AlGaSb2O8 (P2)

AlGaSb2O8 was built from AlVO4 (P2/c; itself a constructed crystal) by replacing V by Sb, then replacing 50% of the Al by Ga in an ordered pattern.

Method
The geometry is from r2SCAN (our DFT code, 500 eV cutoff) under symmetry constraints. Single-point runs followed with the hybrid HSE06 (VASP). Values from PBEsol (our DFT code) follow a separate relaxation.

Computing times, on virtual CPUs of a shared Intel Xeon server
Method | k-points | One run
r2SCAN (our DFT code) | 5×4×5 | 3.3 min on 1 CPU
PBEsol (our DFT code) | 5×4×5 | 1.7 min on 1 CPU
r2SCAN+D3(BJ) (our DFT code) | 5×4×5 | 2.1 min on 1 CPU
RS-DDH (VASP) | 3×3×3 | not given
HSE06 (VASP) | 3×3×3 | not given
One run is the wall time to compute the 12-atom cell from scratch, at fixed geometry with those k-points, plus any analysis of its bands, orbitals and charges, which differs between methods. One run of RS-DDH (VASP) leaves out the run for its permittivity.

Spin-orbit coupling is left out of the properties listed below, though the crystal holds Sb.

Structure
The crystal is monoclinic (P2). Its primitive cell in extended XYZ format, in Å:
12
Lattice="4.5006 0 0.0915 0 5.5054 0 -0.1214 0 4.976" pbc="T T T"
O 1.013 0.577 0.429
O 3.373 4.887 4.701
O 3.427 0.577 2.151
O 0.946 4.887 2.855
O 1.143 2.141 2.925
O 3.267 3.389 2.136
O 3.175 2.141 4.631
O 1.173 3.389 0.443
Ga -0.091 0.833 3.732
Al -0.03 4.684 1.244
Sb 2.159 3.703 3.778
Sb 2.22 1.824 1.29

Properties
Property | r2SCAN | HSE06 | PBEsol
Band gap (eV) | 2.65 | 3.70 | 1.77
Formation energy (eV/atom) | −2.038 | n/a | −1.894
Volume per atom (Å³) | 10.28 | n/a | 10.36
Mean static permittivity | 11.5 | n/a | 12.6
Bulk modulus (GPa) | n/a | n/a | 202
Harmonic-mean electron mass (m_e) | 0.275 | n/a | 0.240

In r2SCAN the gap is nearly direct; the valence edge is mainly O p; the conduction edge is mainly Sb s and O s.

Stability
At 0 K, r2SCAN finds no imaginary vibration at the zone centre. Its r2SCAN energy of mixing from AlSbO4 and GaSbO4 in the P2/c structure is +3 meV/atom.